Relaxed point defects in TlGaTi4O10 (I4/m)

Each is one defect in a periodic cell, named by the atoms that it adds and removes. Nearby atoms may have rearranged, and its site needn't be the most stable one. Unless it was free, the lattice is the bulk crystal's, which may come from another functional.

One O vacancy (Ga4O39Ti16Tl4, charge +2), loosely relaxed in r2SCAN:
63
Lattice="-10.1943 0 0 0 -10.1943 0 -5.0971 -5.0971 7.3873" pbc="T T T"
O -2.139 -8.642 0.014
Ga -8.451 -3.591 0.02
Ga -3.543 -1.465 0.11
Ti -8.7 -6.852 1.371
Ti -6.749 -1.511 1.442
O -6.801 -9.797 1.522
Ti -3.515 -8.603 1.466
O -6.705 -7.219 1.514
O -10.598 -6.84 1.487
O -3.003 -6.706 1.507
O -7.204 -3.464 1.52
Ti -1.552 -3.448 1.451
O -9.831 -3.327 1.452
O -3.506 -2.974 1.497
O -3.379 -10.531 1.597
Tl -10.296 -10.118 1.716
Tl -5.168 -5.051 2.294
Ti -3.58 -11.95 2.943
Ti -6.672 -8.48 2.928
O -8.636 -8.051 2.947
Ti -11.908 -6.622 2.926
O -8.507 -5.441 2.866
O -11.884 -4.698 2.925
Ti -8.546 -3.412 2.913
O -5.503 -11.91 2.964
O -8.103 -11.747 2.966
O -2.079 -8.61 2.96
O -4.714 -8.443 3.007
O -11.783 -2.121 2.958
Ti -8.677 -6.578 4.247
O -3.51 -13.207 4.425
O -3.386 -10.602 4.446
Ti -3.264 -8.681 4.414
O -10.545 -6.826 4.437
O -13.13 -6.685 4.427
O -7.233 -3.524 4.404
O -9.799 -3.399 4.437
Ti -6.787 -11.735 4.462
O -6.791 -9.817 4.468
Ti -11.714 -3.386 4.45
O -6.887 -7.296 4.559
Tl -10.204 -10.323 5.21
Tl -4.919 -5.074 5.745
Ti -8.444 -13.787 5.925
O -11.792 -12.288 5.881
O -5.487 -11.938 5.884
Ti -13.769 -11.849 5.886
O -8.09 -11.838 5.889
O -12.253 -8.605 5.886
Ti -6.384 -8.587 5.918
O -4.61 -8.465 5.91
Ti -11.826 -6.622 5.923
O -8.524 -5.572 5.877
O -11.901 -4.713 5.872
O -6.88 -7.302 7.251
O -9.796 -13.679 7.378
Ga -11.716 -13.642 7.375
O -13.704 -13.213 7.361
Ga -6.764 -11.749 7.386
O -13.651 -10.619 7.368
O -6.737 -9.815 7.369
O -10.534 -6.762 7.386
O -13.112 -6.675 7.373

One Ga vacancy (Ga3O40Ti16Tl4, charge -3), loosely relaxed in r2SCAN:
63
Lattice="-10.1943 0 0 0 -10.1943 0 -5.0971 -5.0971 7.3873" pbc="T T T"
O -2.039 -8.625 0.013
O -8.771 -8.027 0.009
Ga -1.63 -6.635 0.004
O -1.634 -4.689 0.004
O -5.518 -1.62 0.004
Ti -3.47 -8.676 1.425
Ti -8.614 -6.826 1.422
O -3.38 -10.597 1.502
O -10.601 -6.8 1.542
O -3.002 -6.716 1.498
O -7.196 -3.523 1.502
O -9.784 -3.388 1.494
Ti -1.472 -3.396 1.479
O -3.502 -3.008 1.48
Ti -6.814 -1.449 1.467
Tl -10.36 -10.028 1.64
O -6.732 -7.037 1.638
O -6.819 -9.852 1.662
Tl -5.071 -5.037 2.287
Ti -6.598 -8.425 2.812
O -5.504 -11.944 2.948
Ti -3.571 -11.942 2.946
Ti -11.92 -6.573 2.935
O -11.891 -4.689 2.923
O -11.795 -2.096 2.942
O -8.099 -11.802 2.983
O -2.065 -8.637 2.976
O -4.676 -8.475 2.951
O -8.622 -8.119 2.968
O -8.563 -5.497 3.007
Ti -8.42 -3.609 2.959
O -3.523 -13.221 4.414
O -3.465 -10.602 4.386
Ti -3.307 -8.719 4.43
Ti -8.675 -6.859 4.438
O -10.604 -6.844 4.436
O -13.204 -6.707 4.407
O -7.16 -3.538 4.407
O -9.768 -3.376 4.444
Ti -6.801 -11.698 4.451
O -6.804 -9.794 4.462
O -6.694 -7.199 4.457
Ti -11.695 -3.335 4.581
Tl -10.141 -10.223 5.062
Tl -5.124 -5.152 5.676
O -11.925 -4.765 5.723
O -11.834 -12.153 5.765
O -5.5 -11.881 5.856
O -8.085 -11.82 5.893
O -12.288 -8.623 5.882
Ti -6.578 -8.525 5.903
O -4.689 -8.484 5.889
O -8.608 -8.112 5.901
Ti -11.879 -6.559 5.924
O -8.477 -5.507 5.884
Ti -8.533 -13.789 5.96
Ti -13.725 -11.945 5.97
O -9.686 -13.662 7.378
O -13.648 -10.607 7.385
Ga -13.605 -8.674 7.386
O -6.679 -7.206 7.383
Ga -8.677 -6.781 7.384
O -13.183 -6.686 7.38

One Ti vacancy (Ga4O40Ti15Tl4, charge -4), loosely relaxed in r2SCAN:
63
Lattice="-10.1943 0 0 0 -10.1943 0 -5.0971 -5.0971 7.3873" pbc="T T T"
Ga -6.607 -8.483 0.037
Ga -1.7 -6.616 0.005
O -1.631 -4.673 0.01
O -1.59 -2.084 0.025
O -6.836 -9.828 1.33
O -6.713 -6.993 1.288
Ti -1.485 -3.391 1.39
Ti -6.82 -1.369 1.447
O -3.415 -10.605 1.505
Ti -3.499 -8.689 1.509
O -10.62 -6.791 1.483
Ti -8.509 -6.811 1.487
O -3.024 -6.714 1.506
O -7.207 -3.528 1.492
O -9.793 -3.385 1.504
O -3.51 -3.014 1.497
Tl -10.214 -9.902 1.741
Tl -5.196 -5.515 2.515
Ti -3.627 -11.995 2.93
O -8.754 -8.03 2.937
Ti -11.844 -6.608 2.906
O -11.882 -4.688 2.949
Ti -8.405 -3.575 2.906
O -5.527 -11.859 2.961
O -8.109 -11.764 2.967
O -12.209 -8.628 2.964
O -4.573 -8.461 2.964
O -8.468 -5.499 2.953
O -11.792 -2.101 2.978
O -3.543 -13.208 4.408
O -3.415 -10.615 4.435
Ti -3.374 -8.69 4.396
Ti -8.553 -6.92 4.386
O -10.606 -6.76 4.433
O -13.185 -6.69 4.416
O -7.21 -3.531 4.42
Ti -11.68 -3.366 4.429
O -9.792 -3.398 4.431
Ti -6.854 -11.65 4.451
O -6.819 -9.847 4.593
O -6.687 -7.04 4.583
Tl -10.21 -10.232 5.129
Ti -6.578 -8.482 5.789
Tl -4.965 -5.258 5.844
Ti -8.451 -13.841 5.939
O -11.824 -12.301 5.875
Ti -13.831 -11.892 5.949
O -5.523 -11.946 5.878
O -8.123 -11.81 5.904
O -12.245 -8.603 5.873
O -4.668 -8.453 5.877
O -8.601 -8.13 5.885
Ti -11.837 -6.617 5.893
O -8.553 -5.499 5.906
O -11.912 -4.699 5.868
O -13.731 -10.59 7.331
O -7.188 -13.723 7.378
O -9.77 -13.641 7.38
O -13.759 -13.199 7.367
Ga -13.582 -8.668 7.365
O -10.612 -6.763 7.375
Ga -8.677 -6.784 7.374
O -13.203 -6.704 7.357

One Ti vacancy (Ga4O40Ti15Tl4, charge -3, atomic moments summing to 0.8 μB), loosely relaxed in r2SCAN:
63
Lattice="-10.1943 0 0 0 -10.1943 0 -5.0971 -5.0971 7.3873" pbc="T T T"
O -2.094 -8.604 0.003
Ga -6.608 -8.485 0.027
O -4.674 -8.537 0.002
O -1.587 -2.089 0.019
O -6.833 -9.815 1.334
O -6.748 -6.984 1.281
Ti -1.484 -3.403 1.378
O -3.4 -10.623 1.499
Ti -3.436 -8.746 1.462
O -10.642 -6.761 1.466
Ti -8.649 -6.843 1.505
O -3.054 -6.694 1.529
O -7.199 -3.521 1.483
O -9.79 -3.37 1.507
O -3.513 -3.027 1.487
Ti -6.818 -1.356 1.454
Tl -10.264 -10.156 1.784
Tl -5.277 -6.195 2.714
Ti -3.642 -12.049 2.921
O -4.558 -8.441 2.942
O -8.792 -8.027 2.941
Ti -11.87 -6.57 2.93
O -8.483 -5.507 2.936
O -11.865 -4.676 2.948
Ti -8.373 -3.581 2.886
O -8.104 -11.757 2.969
O -5.525 -11.839 2.96
O -12.198 -8.634 2.955
O -11.795 -2.091 2.97
O -3.542 -13.22 4.408
O -3.409 -10.612 4.419
Ti -3.312 -8.704 4.385
Ti -8.587 -6.898 4.39
O -13.197 -6.68 4.388
O -10.618 -6.736 4.438
O -7.205 -3.532 4.421
O -9.786 -3.391 4.436
Ti -11.675 -3.338 4.428
Ti -6.839 -11.632 4.452
O -6.684 -7.019 4.533
O -6.814 -9.833 4.606
Tl -10.131 -10.193 5.212
Ti -6.53 -8.454 5.79
Tl -4.883 -4.89 5.825
Ti -8.476 -13.827 5.906
O -11.824 -12.28 5.872
O -5.504 -11.953 5.875
Ti -13.803 -11.81 5.943
O -8.116 -11.806 5.903
O -12.253 -8.578 5.866
O -4.657 -8.456 5.857
O -8.587 -8.098 5.869
Ti -11.845 -6.593 5.916
O -8.546 -5.485 5.904
O -11.935 -4.683 5.86
O -13.743 -10.57 7.332
O -13.736 -13.179 7.368
Ga -6.809 -11.696 7.379
O -6.718 -9.762 7.379
Ga -13.596 -8.642 7.367
Ga -8.673 -6.788 7.364
O -13.204 -6.687 7.36
O -10.611 -6.742 7.363

One interstitial O atom (Ga4O41Ti16Tl4, charge -2), relaxed in r2SCAN:
65
Lattice="-10.1943 0 0 0 -10.1943 0 -5.0971 -5.0971 7.3873" pbc="T T T"
O -2.119 -8.69 0.049
Ga -1.697 -6.677 0.028
O -8.636 -5.545 0.024
Ga -8.555 -3.61 0.037
O -8.117 -1.66 0.031
O -5.526 -1.726 0.04
Ga -3.577 -1.713 0.028
Ga -6.638 -8.558 0.079
O -4.689 -8.592 0.064
O -8.644 -8.132 0.052
O -1.651 -4.731 0.065
O -1.603 -2.156 0.082
Tl -5.099 -4.918 0.577
Tl -10.202 -10.301 1.285
O -6.844 -9.88 1.4
O -6.73 -7.093 1.378
Ti -3.381 -8.791 1.496
O -10.652 -6.817 1.535
O -3.013 -6.759 1.52
O -7.211 -3.585 1.514
Ti -1.479 -3.432 1.476
O -3.521 -3.052 1.536
Ti -6.82 -1.421 1.526
O -3.414 -10.662 1.557
Ti -8.789 -6.933 1.552
O -9.798 -3.443 1.567
Ti -3.647 -12.068 2.982
O -5.529 -11.91 3.017
O -8.1 -11.845 3.017
O -2.079 -8.674 3.009
O -4.622 -8.447 2.995
O -8.776 -8.101 3.008
Ti -5.854 -7.038 2.988
Ti -12.047 -6.596 2.98
O -8.469 -5.595 3.007
O -5.13 -5.472 3
O -11.903 -4.72 3.01
Ti -8.357 -3.689 2.953
O -11.795 -2.146 3.016
O -3.528 -13.246 4.465
Ti -6.853 -11.724 4.507
O -3.427 -10.667 4.472
Ti -3.295 -8.777 4.502
Ti -8.769 -6.962 4.471
O -10.656 -6.812 4.485
O -13.199 -6.744 4.486
O -7.218 -3.591 4.484
O -9.795 -3.455 4.47
Ti -11.692 -3.38 4.493
O -6.734 -7.132 4.615
Tl -10.099 -10.278 4.703
O -6.856 -9.907 4.656
Tl -5.04 -4.944 5.425
O -11.826 -12.334 5.932
O -5.508 -12.004 5.933
O -8.13 -11.882 5.949
O -12.283 -8.661 5.925
Ti -6.606 -8.609 5.912
O -4.705 -8.54 5.902
O -8.621 -8.164 5.936
O -8.572 -5.544 5.942
O -11.913 -4.737 5.92
Ti -8.548 -13.868 5.962
Ti -13.796 -11.881 6.009
Ti -11.887 -6.624 6.001

One interstitial O atom (Ga4O41Ti16Tl4, charge -1, atomic moments summing to 0.8 μB), loosely relaxed in r2SCAN:
65
Lattice="-10.1943 0 0 0 -10.1943 0 -5.0971 -5.0971 7.3873" pbc="T T T"
O -2.122 -8.694 0.039
O -8.634 -8.133 0.047
Ga -1.71 -6.678 0.015
O -8.638 -5.547 0.014
Ga -8.546 -3.612 0.024
O -8.112 -1.661 0.025
O -5.525 -1.745 0.036
Ga -3.571 -1.708 0.013
O -4.687 -8.601 0.051
Ga -6.63 -8.547 0.066
O -1.649 -4.735 0.051
O -1.604 -2.169 0.071
Tl -5.154 -4.642 0.936
Tl -10.194 -10.305 1.383
O -6.83 -9.861 1.395
O -6.712 -7.067 1.369
O -3.412 -10.674 1.546
Ti -3.371 -8.799 1.486
Ti -8.804 -6.932 1.549
O -10.663 -6.819 1.523
O -3.036 -6.748 1.508
O -7.174 -3.61 1.494
Ti -1.45 -3.44 1.458
O -3.548 -3.076 1.51
Ti -6.829 -1.397 1.509
O -9.778 -3.447 1.553
Ti -3.645 -12.023 3.009
O -8.094 -11.863 2.994
O -5.525 -11.932 2.998
O -2.087 -8.672 2.992
O -4.627 -8.455 2.985
O -8.784 -8.103 2.99
Ti -5.849 -7.073 2.972
Ti -12.049 -6.596 2.961
O -8.472 -5.595 2.992
O -5.124 -5.456 3.029
O -11.908 -4.722 2.995
Ti -8.381 -3.7 2.986
O -11.811 -2.155 2.985
O -9.791 -3.461 4.442
O -3.524 -13.248 4.451
Ti -6.846 -11.73 4.494
O -3.431 -10.672 4.453
Ti -3.282 -8.769 4.505
Ti -8.78 -6.979 4.466
O -13.199 -6.754 4.482
O -10.66 -6.812 4.472
O -7.217 -3.602 4.47
Ti -11.707 -3.386 4.477
O -6.858 -9.92 4.646
O -6.734 -7.149 4.579
Tl -10.084 -10.321 4.833
Tl -5.05 -4.93 5.489
O -11.821 -12.333 5.917
O -5.509 -12.017 5.921
O -8.136 -11.89 5.935
O -12.27 -8.675 5.924
Ti -6.597 -8.622 5.904
O -4.7 -8.544 5.889
O -8.623 -8.177 5.93
O -8.565 -5.553 5.923
O -11.906 -4.736 5.907
Ti -8.556 -13.874 5.964
Ti -13.799 -11.886 6.019
Ti -11.884 -6.617 5.988

One interstitial Ga atom (Ga5O40Ti16Tl4, charge +3), loosely relaxed in r2SCAN:
65
Lattice="-10.1943 0 0 0 -10.1943 0 -5.0971 -5.0971 7.3873" pbc="T T T"
O -4.726 -8.598 0.002
O -2.14 -8.62 0.016
Ga -6.654 -8.516 0.011
O -8.638 -8.105 0.024
Ga -1.643 -6.664 0.015
O -1.637 -4.703 0.007
Ga -8.566 -3.553 0.013
O -1.576 -2.126 0.015
Ga -3.559 -1.676 0.006
O -5.505 -1.606 0.008
Tl -9.327 -10.026 1.365
Ti -3.556 -8.551 1.439
Ti -1.511 -3.46 1.411
O -3.242 -10.579 1.515
O -6.994 -9.816 1.493
O -6.716 -7.208 1.505
O -10.59 -6.794 1.518
Ti -8.672 -6.681 1.51
O -2.997 -6.735 1.541
O -7.215 -3.466 1.488
O -9.814 -3.396 1.516
O -3.492 -2.99 1.512
Ti -6.717 -1.61 1.454
Ga -11.667 -10.416 2.243
Tl -5.14 -5.117 2.153
O -11.771 -12.167 2.976
Ti -3.705 -12.063 3.007
O -8.121 -11.78 2.973
O -5.542 -11.844 2.956
O -2.051 -8.751 2.966
O -4.706 -8.538 2.956
Ti -6.628 -8.434 2.967
O -8.628 -8.077 2.968
Ti -11.87 -6.538 2.955
O -8.494 -5.485 2.974
O -11.886 -4.655 2.964
Ti -8.512 -3.531 2.961
O -3.523 -13.236 4.413
O -3.424 -10.64 4.432
O -6.826 -9.774 4.439
O -6.686 -7.205 4.417
O -10.614 -6.775 4.446
O -13.166 -6.744 4.374
O -7.221 -3.503 4.43
O -9.797 -3.4 4.445
Ti -6.921 -11.678 4.498
Ti -3.373 -8.733 4.514
Ti -8.703 -6.855 4.472
Ti -11.678 -3.358 4.53
Tl -10.159 -10.187 5.28
Tl -5.194 -5.148 5.526
Ti -8.447 -13.835 5.936
O -11.835 -12.295 5.902
O -5.512 -11.913 5.873
O -8.111 -11.792 5.927
O -12.319 -8.582 5.917
Ti -6.619 -8.514 5.929
O -4.713 -8.505 5.877
O -8.591 -8.097 5.895
Ti -11.924 -6.603 5.915
O -8.476 -5.513 5.893
O -11.922 -4.695 5.874
Ti -13.832 -11.877 5.962
O -13.677 -10.604 7.386
O -13.216 -6.648 7.384

One interstitial Ga atom (Ga5O40Ti16Tl4, charge +1), loosely relaxed in r2SCAN:
65
Lattice="-10.1943 0 0 0 -10.1943 0 -5.0971 -5.0971 7.3873" pbc="T T T"
O -8.615 -8.077 0.002
Ga -4.552 -6.218 0.041
Ti -8.688 -6.767 1.447
O -3.003 -6.708 1.416
Ti -1.532 -3.431 1.444
O -3.434 -10.626 1.471
O -6.8 -9.799 1.498
Ti -3.331 -8.781 1.478
O -6.682 -7.193 1.486
O -10.584 -6.819 1.524
O -7.216 -3.484 1.501
O -9.809 -3.371 1.493
O -3.5 -3.022 1.505
Ti -6.784 -1.5 1.458
Tl -10.117 -10.209 1.701
Tl -5.266 -4.85 2.536
O -2.11 -8.611 2.947
O -4.673 -8.51 2.93
Ti -6.575 -8.418 2.927
O -8.6 -8.086 2.947
Ti -11.969 -6.573 2.941
O -11.889 -4.691 2.941
Ti -8.521 -3.571 2.914
Ti -3.59 -11.956 2.954
O -5.523 -11.914 2.959
O -8.107 -11.774 2.968
O -8.494 -5.498 2.953
O -11.786 -2.105 2.96
O -3.515 -13.19 4.413
Ti -6.864 -11.678 4.443
O -3.408 -10.602 4.422
O -6.793 -9.791 4.419
Ti -3.398 -8.688 4.45
O -6.685 -7.203 4.418
Ti -8.691 -6.86 4.417
O -10.621 -6.811 4.406
O -13.204 -6.676 4.401
O -7.216 -3.511 4.419
O -9.779 -3.409 4.44
Ti -11.679 -3.326 4.451
Tl -10.329 -9.982 4.946
Tl -5.012 -5.249 5.782
Ti -8.42 -13.871 5.889
O -11.807 -12.304 5.886
Ti -13.792 -11.894 5.924
O -5.491 -11.924 5.851
O -12.303 -8.585 5.869
Ti -6.622 -8.537 5.928
O -4.708 -8.46 5.87
O -8.604 -8.122 5.861
Ti -11.871 -6.599 5.924
O -8.528 -5.527 5.897
O -11.892 -4.706 5.877
O -8.091 -11.811 5.955
O -7.181 -13.768 7.382
Ga -11.745 -13.671 7.383
O -9.767 -13.454 7.379
Ga -6.644 -11.774 7.382
O -13.675 -10.602 7.373
O -6.704 -9.808 7.379
Ga -13.62 -8.666 7.375
O -6.703 -7.235 7.371
O -10.621 -6.758 7.381
Ga -8.692 -6.827 7.376
O -13.186 -6.674 7.374

One interstitial Ga atom (Ga5O40Ti16Tl4, charge +2, atomic moments summing to 0.7 μB), loosely relaxed in r2SCAN:
65
Lattice="-10.1943 0 0 0 -10.1943 0 -5.0971 -5.0971 7.3873" pbc="T T T"
O -8.618 -8.058 0.002
Ga -4.432 -6.438 0.01
O -3.045 -6.684 1.384
Ti -1.537 -3.423 1.446
O -3.445 -10.641 1.468
O -6.814 -9.797 1.501
Ti -3.296 -8.824 1.5
O -6.664 -7.178 1.473
O -10.592 -6.808 1.529
Ti -8.69 -6.749 1.452
O -7.216 -3.476 1.506
O -9.811 -3.365 1.496
O -3.51 -3.027 1.511
Ti -6.786 -1.499 1.459
Tl -10.073 -10.203 1.685
Tl -5.265 -4.847 2.521
O -2.102 -8.598 2.934
O -4.669 -8.519 2.922
Ti -6.563 -8.408 2.916
O -8.598 -8.08 2.935
Ti -8.534 -3.561 2.909
Ti -3.577 -11.964 2.968
O -5.53 -11.905 2.975
O -8.112 -11.772 2.976
Ti -11.949 -6.556 2.963
O -8.488 -5.487 2.956
O -11.893 -4.686 2.95
O -11.789 -2.099 2.967
O -3.509 -13.187 4.427
Ti -6.846 -11.661 4.422
O -3.4 -10.592 4.42
O -6.799 -9.788 4.416
O -6.69 -7.2 4.412
Ti -8.681 -6.87 4.403
O -10.628 -6.805 4.396
O -13.21 -6.674 4.396
O -7.204 -3.498 4.435
O -9.773 -3.415 4.449
Ti -3.421 -8.675 4.456
Ti -11.669 -3.323 4.46
Tl -10.367 -9.981 4.955
O -5.501 -11.909 5.848
Tl -5.007 -5.241 5.782
Ti -8.391 -13.915 5.869
O -11.787 -12.286 5.9
Ti -13.794 -11.879 5.922
O -12.307 -8.578 5.864
Ti -6.632 -8.54 5.926
O -4.713 -8.455 5.868
O -8.615 -8.129 5.852
Ti -11.882 -6.593 5.926
O -8.538 -5.541 5.901
O -11.901 -4.701 5.877
O -8.137 -11.788 5.993
O -7.182 -13.766 7.383
Ga -11.768 -13.678 7.385
O -9.775 -13.462 7.378
Ga -6.634 -11.77 7.384
O -13.679 -10.593 7.375
O -6.703 -9.799 7.381
Ga -13.625 -8.659 7.376
O -6.72 -7.244 7.372
O -10.632 -6.761 7.381
Ga -8.709 -6.843 7.374
O -13.19 -6.672 7.376

One interstitial Ti atom (Ga4O40Ti17Tl4, charge +4), loosely relaxed in r2SCAN:
65
Lattice="-10.1943 0 0 0 -10.1943 0 -5.0971 -5.0971 7.3873" pbc="T T T"
O -2.06 -8.629 0.002
O -8.575 -8.086 0.004
Ga -6.293 -7.926 0.022
Ga -1.638 -6.67 0.001
O -1.62 -4.724 0.002
O -8.159 -1.577 0.002
O -6.974 -9.793 1.381
Ti -1.509 -3.464 1.433
O -3.288 -10.61 1.496
Ti -3.363 -8.719 1.469
O -10.579 -6.803 1.513
Ti -8.711 -6.658 1.532
O -2.995 -6.717 1.496
O -7.184 -3.49 1.47
O -9.79 -3.419 1.51
O -3.466 -3.005 1.5
Ti -6.658 -1.693 1.526
O -6.678 -7.08 1.58
Tl -10.583 -10.202 1.843
Tl -5.026 -5.052 2.32
Ti -3.545 -11.947 2.918
O -4.697 -8.546 2.914
Ti -11.961 -6.601 2.894
O -5.475 -11.864 2.953
O -8.066 -11.81 2.954
O -2.086 -8.624 2.967
Ti -6.644 -8.456 2.991
O -8.583 -8.061 2.965
O -8.496 -5.48 2.973
O -11.895 -4.683 2.978
Ti -8.532 -3.524 2.96
O -11.742 -2.106 2.979
O -3.486 -13.161 4.42
O -3.397 -10.587 4.416
O -6.808 -9.783 4.408
Ti -3.435 -8.639 4.418
O -6.637 -7.201 4.404
O -10.575 -6.773 4.428
O -13.168 -6.724 4.422
O -7.179 -3.52 4.414
Ti -11.72 -3.343 4.404
Ti -6.85 -11.718 4.486
Ti -8.65 -6.843 4.467
O -9.792 -3.442 4.472
Tl -10.115 -10.175 5.089
Tl -5.477 -5.239 5.558
O -11.778 -12.201 5.833
Ti -8.442 -13.814 5.918
O -5.481 -11.896 5.876
Ti -13.811 -11.773 5.855
O -8.082 -11.815 5.89
O -12.287 -8.593 5.916
O -4.697 -8.515 5.872
O -8.567 -8.1 5.877
Ti -11.757 -6.798 5.85
O -8.373 -5.513 5.887
Ti -6.608 -8.571 5.959
O -12.097 -4.735 5.963
Ti -13.272 -14.997 7.37
O -9.716 -13.681 7.38
O -13.642 -10.619 7.385
Ga -13.654 -8.696 7.384
O -6.644 -7.25 7.385
Ga -8.633 -6.775 7.384
O -10.588 -6.742 7.384

One interstitial Ti atom (Ga4O40Ti17Tl4, charge +3, atomic moments summing to 0.9 μB), loosely relaxed in r2SCAN:
65
Lattice="-10.1943 0 0 0 -10.1943 0 -5.0971 -5.0971 7.3873" pbc="T T T"
O -8.587 -8.047 0.002
Ga -6.335 -8.014 0.019
Ga -1.642 -6.655 0.003
O -1.62 -4.712 0.005
O -5.48 -1.624 0.001
O -6.991 -9.79 1.429
Ti -1.499 -3.435 1.442
O -3.298 -10.606 1.496
Ti -3.359 -8.717 1.472
O -10.575 -6.792 1.509
Ti -8.701 -6.655 1.522
O -2.993 -6.715 1.497
O -7.177 -3.47 1.481
O -9.781 -3.407 1.506
O -3.469 -3.005 1.495
Ti -6.663 -1.652 1.529
O -6.679 -7.092 1.561
Tl -10.556 -10.179 1.886
Tl -5.041 -5.055 2.329
Ti -3.518 -11.954 2.919
Ti -6.654 -8.513 2.937
O -4.688 -8.544 2.92
O -8.594 -8.06 2.948
Ti -11.951 -6.602 2.899
O -5.47 -11.859 2.956
O -8.069 -11.803 2.966
O -2.08 -8.622 2.964
O -8.487 -5.477 2.971
O -11.89 -4.689 2.962
Ti -8.526 -3.52 2.959
O -11.752 -2.12 2.98
O -3.493 -13.162 4.428
O -3.388 -10.582 4.416
O -6.801 -9.795 4.422
Ti -3.432 -8.632 4.418
O -6.655 -7.218 4.405
O -10.565 -6.775 4.419
O -13.167 -6.719 4.417
O -7.177 -3.519 4.415
Ti -6.837 -11.728 4.483
Ti -8.619 -6.854 4.457
Ti -11.736 -3.409 4.451
O -9.789 -3.439 4.465
Tl -10.136 -10.201 5.115
Tl -5.502 -5.293 5.565
O -11.778 -12.215 5.844
Ti -11.742 -6.771 5.85
Ti -8.444 -13.811 5.915
O -5.477 -11.886 5.881
Ti -13.801 -11.767 5.861
O -8.079 -11.814 5.891
O -12.271 -8.58 5.905
Ti -6.615 -8.572 5.943
O -4.693 -8.505 5.87
O -8.574 -8.108 5.88
O -8.384 -5.511 5.883
O -12.072 -4.727 5.918
Ti -13.384 -14.994 7.352
O -9.717 -13.682 7.382
O -7.16 -13.721 7.387
O -13.637 -10.597 7.383
Ga -13.635 -8.677 7.379
O -6.646 -7.24 7.38
Ga -8.633 -6.774 7.383
O -13.218 -6.686 7.381

One interstitial Tl atom (Ga4O40Ti16Tl5, charge +3), loosely relaxed in r2SCAN:
65
Lattice="-10.1943 0 0 0 -10.1943 0 -5.0971 -5.0971 7.3873" pbc="T T T"
Ga -6.569 -8.502 0.008
Ga -1.632 -6.626 0.005
O -8.515 -5.516 0.002
O -1.602 -4.681 0.003
Ga -8.475 -3.578 -0.001
O -1.552 -2.109 0.005
O -5.484 -1.641 0.005
Tl -9.808 -10.111 0.07
Ti -3.386 -8.729 1.448
Tl -5.073 -5.106 1.361
Ti -1.442 -3.421 1.448
O -3.341 -10.606 1.505
O -6.785 -9.779 1.502
O -6.654 -7.165 1.517
O -10.568 -6.812 1.505
Ti -8.691 -6.752 1.484
O -2.991 -6.684 1.509
O -7.142 -3.487 1.496
O -9.749 -3.382 1.499
O -3.472 -3.022 1.491
Ti -6.73 -1.475 1.481
Ti -3.59 -11.967 2.928
Tl -10.436 -10.232 2.915
Ti -6.543 -8.441 2.926
Ti -11.936 -6.549 2.928
Ti -8.426 -3.581 2.928
O -5.487 -11.879 2.964
O -8.069 -11.772 2.97
O -2.048 -8.625 2.961
O -4.641 -8.49 2.955
O -8.582 -8.093 2.957
O -8.459 -5.506 2.957
O -11.852 -4.663 2.96
O -11.738 -2.074 2.975
O -3.477 -13.191 4.412
O -3.362 -10.607 4.422
O -6.767 -9.765 4.434
O -6.643 -7.18 4.44
Ti -8.69 -6.87 4.441
O -10.583 -6.785 4.428
O -13.163 -6.68 4.415
O -7.157 -3.516 4.427
O -9.742 -3.386 4.432
Ti -6.827 -11.651 4.464
Ti -3.307 -8.692 4.462
Tl -5.241 -5.108 4.486
Ti -11.646 -3.341 4.483
Ti -8.469 -13.838 5.93
O -11.748 -12.254 5.904
O -5.473 -11.905 5.881
Ti -13.779 -11.84 5.907
O -8.097 -11.766 5.894
Tl -10.021 -10.196 5.854
O -12.231 -8.592 5.89
Ti -6.521 -8.5 5.94
O -4.646 -8.485 5.885
O -8.585 -8.14 5.872
Ti -11.817 -6.578 5.916
O -8.445 -5.518 5.881
O -11.875 -4.684 5.886
O -9.741 -13.656 7.386
O -7.169 -13.697 7.381
O -13.654 -13.2 7.366
Ga -8.634 -6.769 7.384
O -13.167 -6.665 7.384

One interstitial Tl atom (Ga4O40Ti16Tl5, charge +1), loosely relaxed in r2SCAN:
65
Lattice="-10.1943 0 0 0 -10.1943 0 -5.0971 -5.0971 7.3873" pbc="T T T"
Tl -10.604 -10.226 1.346
Ti -8.673 -6.813 1.348
Ti -1.483 -3.461 1.341
O -3.322 -10.573 1.396
O -6.769 -9.794 1.369
Ti -3.465 -8.653 1.35
O -6.671 -7.2 1.412
O -10.568 -6.8 1.389
O -2.995 -6.691 1.394
O -7.17 -3.495 1.371
O -9.775 -3.391 1.397
O -3.463 -3.003 1.367
Ti -6.815 -1.489 1.356
Ti -3.57 -11.977 2.808
O -5.472 -11.889 2.824
O -2.076 -8.597 2.847
Ti -6.621 -8.525 2.823
O -4.671 -8.48 2.849
Ti -11.923 -6.603 2.809
O -8.449 -5.517 2.847
Tl -5.23 -5.426 2.832
O -11.853 -4.682 2.846
Ti -8.42 -3.608 2.808
O -11.747 -2.099 2.845
O -8.047 -11.788 2.857
O -8.591 -8.111 2.855
O -3.371 -10.595 4.302
Tl -9.852 -10.401 4.339
O -6.77 -9.804 4.319
Ti -3.271 -8.681 4.341
O -6.658 -7.213 4.302
Ti -8.668 -6.853 4.349
O -10.576 -6.781 4.317
O -13.157 -6.675 4.311
O -7.144 -3.524 4.302
O -9.737 -3.382 4.312
Ti -11.651 -3.332 4.335
O -3.466 -2.986 4.309
Ti -6.712 -11.75 4.36
Ti -8.428 -13.794 5.806
O -11.749 -12.253 5.764
O -5.427 -11.906 5.776
Ti -13.686 -11.784 5.813
O -8.042 -11.8 5.752
O -12.244 -8.584 5.785
Ti -6.538 -8.469 5.806
O -4.661 -8.489 5.761
O -8.572 -8.099 5.776
Ti -11.808 -6.586 5.815
O -8.451 -5.492 5.764
Tl -4.689 -4.889 5.841
O -11.888 -4.683 5.769
O -9.754 -13.652 7.257
O -7.184 -13.686 7.282
Ga -11.678 -13.588 7.269
O -13.654 -13.154 7.261
Ga -6.734 -11.717 7.269
O -13.611 -10.585 7.287
Tl -10.232 -9.752 7.294
O -6.711 -9.784 7.266
Ga -13.632 -8.633 7.274
O -6.644 -7.212 7.273
O -10.568 -6.763 7.277
O -13.154 -6.666 7.263
Ga -8.613 -6.712 7.276
